Relaxed structures: V3WAl2C2

Films of V3WAl2C2 with (11-20) faces were cut to different thicknesses. Each has the bulk's composition, and bare surfaces. The in-plane lattice was held at the bulk's, and all atoms relaxed.

The (11-20) surface of V3WAl2C2 (P3m1), 4.4 Å film, relaxed in r2SCAN:
24
Lattice="13.2056 0 0 0 5.0587 0 0 0 15.9127" pbc="T T F"
C 1.123 4.201 6.434
C 7.807 4.216 6.488
Al 11.066 1.017 6.607
Al 4.543 2.361 6.589
W 2.431 0.636 6.739
V 6.586 0.605 6.796
V 9.016 2.763 6.792
V 13.095 2.762 6.79
V 0.008 0.046 7.956
V 8.888 0.041 7.956
C 1.086 1.667 7.956
C 7.798 1.687 7.956
W 2.325 3.292 7.956
V 6.705 3.337 7.956
Al 11.059 3.723 7.956
Al 4.53 4.731 7.956
V 6.586 0.605 9.117
V 9.016 2.763 9.121
V 13.095 2.762 9.123
W 2.431 0.636 9.174
Al 11.066 1.017 9.306
Al 4.543 2.361 9.324
C 7.807 4.216 9.424
C 1.123 4.201 9.479

The (11-20) surface of V3WAl2C2 (P3m1), 4.4 Å film, relaxed in PBEsol:
24
Lattice="13.1287 0 0 0 5.0448 0 0 0 15.9127" pbc="T T F"
C 1.116 4.192 6.43
C 7.757 4.207 6.496
Al 11.006 0.987 6.605
Al 4.514 2.387 6.579
W 2.392 0.653 6.704
V 6.546 0.617 6.802
V 8.96 2.745 6.803
V 13.045 2.722 6.782
V 0.019 0.023 7.956
V 8.833 0.033 7.956
C 1.1 1.658 7.956
C 7.748 1.683 7.956
W 2.311 3.302 7.956
V 6.662 3.338 7.956
Al 11.01 3.676 7.956
Al 4.484 4.761 7.956
V 6.546 0.617 9.111
V 8.96 2.745 9.11
V 13.045 2.722 9.131
W 2.392 0.653 9.208
Al 11.006 0.987 9.308
Al 4.514 2.387 9.333
C 7.757 4.207 9.416
C 1.116 4.192 9.483

The (11-20) surface of V3WAl2C2 (P3m1), 5.8 Å film, relaxed in r2SCAN:
32
Lattice="13.2056 0 0 0 5.0587 0 0 0 17.369" pbc="T T F"
C 1.124 4.265 6.365
C 7.805 4.217 6.461
Al 11.069 0.92 6.63
Al 4.536 2.481 6.555
V 13.159 2.752 6.614
V 6.567 0.607 6.728
W 2.447 0.697 6.699
V 9.005 2.737 6.733
C 1.051 1.677 7.871
C 7.785 1.67 7.875
W 2.295 3.321 7.901
V 6.722 3.349 7.924
V 0.043 5.053 7.913
V 8.867 0.009 7.951
Al 11.087 3.532 8.004
Al 4.523 4.868 8.048
Al 4.523 2.339 9.321
V 6.722 0.82 9.445
Al 11.087 1.003 9.365
V 8.867 2.539 9.418
W 2.295 0.792 9.468
V 0.043 2.523 9.456
C 1.051 4.207 9.498
C 7.785 4.199 9.494
V 9.005 0.208 10.636
V 6.567 3.136 10.641
W 2.447 3.226 10.67
Al 11.069 3.449 10.739
V 13.159 0.222 10.755
Al 4.536 5.01 10.814
C 7.805 1.688 10.908
C 1.124 1.735 11.004

The (11-20) surface of V3WAl2C2 (P3m1), 5.8 Å film, relaxed in PBEsol:
32
Lattice="13.1287 0 0 0 5.0448 0 0 0 17.369" pbc="T T F"
C 1.104 4.247 6.381
C 7.758 4.202 6.476
Al 11.004 0.901 6.627
Al 4.514 2.481 6.558
V 13.096 2.709 6.612
V 6.555 0.63 6.719
W 2.396 0.72 6.675
V 8.94 2.709 6.723
C 1.058 1.672 7.899
C 7.745 1.667 7.897
W 2.283 3.326 7.9
V 6.686 3.342 7.938
V 0.038 5.042 7.932
V 8.817 0.002 7.957
Al 11.025 3.495 7.987
Al 4.497 4.893 8.012
V 6.686 0.819 9.431
Al 11.025 0.973 9.382
Al 4.497 2.371 9.357
V 0.038 2.52 9.437
V 8.817 2.524 9.412
W 2.283 0.804 9.469
C 1.058 4.195 9.47
C 7.745 4.189 9.472
V 8.94 0.186 10.646
V 6.555 3.153 10.65
W 2.396 3.243 10.694
Al 11.004 3.424 10.742
V 13.096 0.187 10.757
Al 4.514 5.004 10.811
C 7.758 1.68 10.893
C 1.104 1.725 10.988

The (11-20) surface of V3WAl2C2 (P3m1), 7.3 Å film, relaxed in r2SCAN:
40
Lattice="13.2056 0 0 0 5.0587 0 0 0 18.8253" pbc="T T F"
C 1.156 4.242 6.318
C 7.803 4.212 6.473
Al 4.544 2.463 6.606
V 13.13 2.8 6.646
V 6.573 0.603 6.734
W 2.453 0.681 6.666
Al 11.071 0.925 6.687
V 9.008 2.742 6.748
C 1.073 1.682 7.827
V 8.891 0.001 7.938
C 7.783 1.677 7.878
W 2.309 3.353 7.888
V 6.693 3.364 7.921
V 0.037 5.034 7.881
Al 11.076 3.502 8.023
Al 4.52 4.933 8.022
W 2.281 0.833 9.413
V 6.713 0.823 9.413
Al 11.074 0.901 9.413
Al 4.518 2.435 9.413
V 0.041 2.51 9.413
V 8.871 2.528 9.413
C 1.08 4.196 9.413
C 7.793 4.206 9.413
Al 11.076 3.502 10.802
Al 4.52 4.933 10.803
V 8.891 0.001 10.888
C 7.783 1.677 10.947
W 2.309 3.353 10.937
V 6.693 3.364 10.905
V 0.037 5.034 10.944
C 1.073 1.682 10.998
V 6.573 0.603 12.092
Al 11.071 0.925 12.138
V 9.008 2.742 12.077
W 2.453 0.681 12.159
Al 4.544 2.463 12.22
V 13.13 2.8 12.18
C 7.803 4.212 12.352
C 1.156 4.242 12.507

The (11-20) surface of V3WAl2C2 (P3m1), 7.3 Å film, relaxed in PBEsol:
40
Lattice="13.1287 0 0 0 5.0448 0 0 0 18.8253" pbc="T T F"
C 1.128 4.234 6.345
C 7.759 4.201 6.486
Al 4.521 2.479 6.589
V 13.07 2.754 6.635
V 6.56 0.628 6.719
W 2.416 0.699 6.661
Al 11.004 0.903 6.668
V 8.937 2.713 6.729
V 8.838 0.003 7.947
C 1.065 1.677 7.855
C 7.744 1.672 7.897
W 2.293 3.346 7.896
V 6.662 3.35 7.934
V 0.031 5.028 7.901
Al 11.011 3.467 8.006
Al 4.503 4.94 8.002
W 2.27 0.832 9.413
V 6.686 0.829 9.413
Al 11.007 0.885 9.413
Al 4.502 2.447 9.413
V 0.038 2.501 9.413
V 8.816 2.514 9.413
C 1.072 4.186 9.413
C 7.751 4.195 9.413
Al 11.011 3.467 10.819
Al 4.503 4.94 10.823
V 8.838 0.003 10.878
C 7.744 1.672 10.928
W 2.293 3.346 10.929
V 6.662 3.35 10.892
V 0.031 5.028 10.925
C 1.065 1.677 10.97
V 6.56 0.628 12.107
V 8.937 2.713 12.096
W 2.416 0.699 12.164
Al 11.004 0.903 12.158
Al 4.521 2.479 12.236
V 13.07 2.754 12.19
C 7.759 4.201 12.339
C 1.128 4.234 12.48
